Relaxed structures from a DFT study of H2O adsorbed on β-Si3N4(0001) with 6.0 F and 6.0 NH per nm²

They can include metastable forms and reference structures, such as a clean host or a free molecule. Learned potentials proposed many of the starting structures, and made any amorphous part.

A slab (F9H29N60OSi45), relaxed in r2SCAN+rVV10 with the first 60 atoms held:
144
Lattice="13.1581 0 0 -6.5791 11.3953 0 0 0 25" pbc="T T F"
H 10.907 0.976 5
H 6.859 1.361 5
H 1.971 1.461 5
H 4.328 4.775 5
H 0.28 5.159 5
H 8.55 5.26 5
H -2.251 8.573 5
H 6.859 8.957 5
H 1.971 9.058 5
H 4.546 1.866 5.36
H -0.657 2.727 5.36
H 9.268 3.005 5.359
H -2.033 5.664 5.36
H 5.922 6.525 5.36
H 2.689 6.803 5.359
H 4.546 9.463 5.36
H -0.657 10.323 5.36
H -3.89 10.602 5.359
N 8.772 0 6.197
Si 10.487 0.212 6.197
Si 7.731 1.379 6.197
Si 1.52 2.207 6.197
N -0.203 2.392 6.197
N 4.609 2.426 6.197
N 8.752 2.779 6.197
N 2.193 3.798 6.197
Si 3.908 4.011 6.197
Si 1.152 5.177 6.197
Si 8.099 6.006 6.197
N -1.97 6.225 6.197
N 6.376 6.191 6.197
N 2.173 6.577 6.197
N -4.386 7.597 6.197
Si -2.672 7.809 6.197
Si 7.731 8.975 6.197
Si 1.52 9.804 6.197
N -0.203 9.989 6.197
N 4.609 10.023 6.197
N -4.406 10.375 6.197
N 4.386 0 7.649
N 10.985 1.02 7.649
N 1.97 1.372 7.649
N 6.782 1.406 7.649
Si 5.059 1.591 7.649
Si -1.152 2.42 7.649
Si 9.251 3.586 7.649
N -2.193 3.799 7.649
N 4.406 4.818 7.649
N 0.203 5.205 7.649
N 8.549 5.171 7.649
Si -1.52 5.389 7.649
Si 5.427 6.218 7.649
Si 2.672 7.384 7.649
N 4.386 7.597 7.649
N -2.173 8.617 7.649
N 1.97 8.969 7.649
N 6.782 9.003 7.649
Si 5.059 9.188 7.649
Si -1.152 10.017 7.649
Si -3.908 11.183 7.649
Si 10.487 0.2 9.092
Si 7.738 1.385 9.093
Si 1.51 2.209 9.094
N -0.218 2.385 9.103
N 4.621 2.417 9.103
N 8.754 2.794 9.103
N 2.194 3.798 9.105
Si 3.911 4 9.093
Si 1.161 5.184 9.091
Si 8.089 6.012 9.092
N -1.958 6.214 9.103
N 6.36 6.187 9.105
N 2.178 6.593 9.106
N -4.385 7.599 9.107
Si -2.668 7.8 9.094
Si 7.739 8.986 9.094
Si 1.507 9.807 9.094
N -0.219 9.981 9.102
N 4.621 10.011 9.106
N -4.404 10.393 9.101
N 2.192 11.394 9.105
N 10.948 1.025 10.536
N 1.988 1.395 10.542
N 6.794 1.378 10.538
N 4.375 4.821 10.541
N 0.215 5.169 10.535
N 8.572 5.199 10.536
N -2.197 8.617 10.543
N 1.98 8.993 10.543
N 6.798 8.979 10.543
Si 5.076 1.586 10.568
Si -1.167 2.404 10.565
Si 9.243 3.604 10.567
Si -1.501 5.38 10.563
Si 5.416 6.204 10.572
Si 2.663 7.403 10.573
Si 5.081 9.187 10.574
Si -1.163 10.006 10.569
Si -3.913 11.197 10.57
N 4.386 0 10.652
N 10.963 3.795 10.661
N 4.386 7.598 10.675
N -0.15 2.362 11.941
N 4.603 2.484 11.948
N 8.693 2.748 11.943
N 6.439 6.155 11.946
N -1.972 6.278 11.94
N 2.109 6.542 11.947
N 4.609 10.096 11.947
N -4.44 10.338 11.95
Si 10.462 0.229 11.982
Si 7.729 1.359 11.982
Si 1.534 2.221 11.981
Si 3.887 4.017 11.983
Si 1.149 5.149 11.98
Si 8.126 6.02 11.982
Si -2.685 7.81 11.983
Si 7.743 8.96 11.984
Si 1.534 9.822 11.985
N -0.152 9.98 11.952
N 8.77 0.004 12.137
N 2.193 3.797 12.133
N -4.379 7.598 12.139
H 4.615 1.932 12.799
H -0.619 2.595 12.807
H 9.131 3.036 12.809
H -1.942 5.754 12.805
H 5.975 6.407 12.81
H 2.55 6.825 12.813
H 4.631 9.571 12.812
H -0.605 10.372 12.771
H -3.874 10.56 12.772
F 10.926 1.07 13.256
F 6.781 1.346 13.261
F 1.99 1.425 13.287
F 4.347 4.857 13.259
F 0.192 5.127 13.256
F 8.622 5.199 13.257
F -2.2 8.594 13.286
F 6.78 8.931 13.257
F 2.036 8.999 13.257
O -2.537 11.187 14.117
H 3.479 0.37 14.64
H -2.375 10.409 14.659

A slab (F9H29N60OSi45), relaxed in r2SCAN+rVV10 with the first 60 atoms held:
144
Lattice="13.1581 0 0 -6.5791 11.3953 0 0 0 25" pbc="T T F"
H 10.907 0.976 5
H 6.859 1.361 5
H 1.971 1.461 5
H 4.328 4.775 5
H 0.28 5.159 5
H 8.55 5.26 5
H -2.251 8.573 5
H 6.859 8.957 5
H 1.971 9.058 5
H 4.546 1.866 5.36
H -0.657 2.727 5.36
H 9.268 3.005 5.359
H -2.033 5.664 5.36
H 5.922 6.525 5.36
H 2.689 6.803 5.359
H 4.546 9.463 5.36
H -0.657 10.323 5.36
H -3.89 10.602 5.359
N 8.772 0 6.197
Si 10.487 0.212 6.197
Si 7.731 1.379 6.197
Si 1.52 2.207 6.197
N -0.203 2.392 6.197
N 4.609 2.426 6.197
N 8.752 2.779 6.197
N 2.193 3.798 6.197
Si 3.908 4.011 6.197
Si 1.152 5.177 6.197
Si 8.099 6.006 6.197
N -1.97 6.225 6.197
N 6.376 6.191 6.197
N 2.173 6.577 6.197
N -4.386 7.597 6.197
Si -2.672 7.809 6.197
Si 7.731 8.975 6.197
Si 1.52 9.804 6.197
N -0.203 9.989 6.197
N 4.609 10.023 6.197
N -4.406 10.375 6.197
N 4.386 0 7.649
N 10.985 1.02 7.649
N 1.97 1.372 7.649
N 6.782 1.406 7.649
Si 5.059 1.591 7.649
Si -1.152 2.42 7.649
Si 9.251 3.586 7.649
N -2.193 3.799 7.649
N 4.406 4.818 7.649
N 0.203 5.205 7.649
N 8.549 5.171 7.649
Si -1.52 5.389 7.649
Si 5.427 6.218 7.649
Si 2.672 7.384 7.649
N 4.386 7.597 7.649
N -2.173 8.617 7.649
N 1.97 8.969 7.649
N 6.782 9.003 7.649
Si 5.059 9.188 7.649
Si -1.152 10.017 7.649
Si -3.908 11.183 7.649
N 8.771 0 9.105
Si 10.487 0.201 9.092
Si 7.737 1.386 9.094
Si 1.509 2.209 9.094
N -0.219 2.387 9.103
N 4.623 2.416 9.101
N 8.754 2.794 9.103
N 2.194 3.797 9.107
Si 3.912 3.998 9.094
Si 1.161 5.183 9.092
Si 8.088 6.012 9.092
N -1.957 6.215 9.103
N 6.359 6.186 9.106
N 2.178 6.592 9.105
N -4.387 7.599 9.105
Si -2.669 7.8 9.093
Si 7.739 8.985 9.094
Si 1.508 9.807 9.093
N -0.218 9.983 9.103
N 4.621 10.012 9.106
N -4.405 10.393 9.102
N 10.948 1.027 10.535
N 1.982 1.392 10.543
N 6.793 1.379 10.542
N 4.377 4.816 10.543
N 0.216 5.171 10.536
N 8.572 5.199 10.536
N -2.204 8.621 10.538
N 1.987 8.994 10.541
N 6.798 8.982 10.543
Si 5.073 1.588 10.57
Si -1.169 2.408 10.563
Si 9.244 3.607 10.564
Si -1.5 5.387 10.567
Si 5.415 6.2 10.574
Si 2.664 7.401 10.572
Si 5.079 9.186 10.573
Si -1.165 10.005 10.568
Si -3.912 11.198 10.569
N 4.385 0 10.652
N -2.195 3.801 10.661
N 4.387 7.596 10.675
N -0.156 2.366 11.94
N 4.593 2.474 11.95
N 8.7 2.748 11.94
N 6.439 6.154 11.947
N -1.967 6.291 11.943
N 2.111 6.54 11.946
N -0.151 9.966 11.948
N 4.611 10.096 11.947
Si 10.463 0.229 11.98
Si 7.736 1.359 11.98
Si 1.527 2.218 11.983
Si 3.888 4.008 11.984
Si 1.15 5.146 11.982
Si 8.125 6.019 11.982
Si -2.688 7.821 11.982
Si 7.739 8.954 11.985
Si 1.535 9.818 11.983
N -4.44 10.335 11.952
N 8.771 0.001 12.133
N 2.191 3.792 12.139
N -4.382 7.596 12.137
H 4.498 1.872 12.771
H -0.625 2.602 12.806
H 9.136 3.037 12.806
H -1.936 5.769 12.81
H 5.972 6.396 12.813
H 2.562 6.815 12.81
H 4.636 9.573 12.813
H -0.636 10.228 12.8
H -3.875 10.534 12.772
F 10.923 1.068 13.257
F 1.965 1.407 13.285
F 6.819 1.364 13.287
F 4.345 4.857 13.257
F 0.191 5.128 13.257
F 8.622 5.196 13.256
F -2.225 8.648 13.261
F 6.776 8.931 13.258
F 2.033 9 13.259
O 4.388 0.398 14.118
H 5.181 0.61 14.621
H 3.644 0.638 14.679
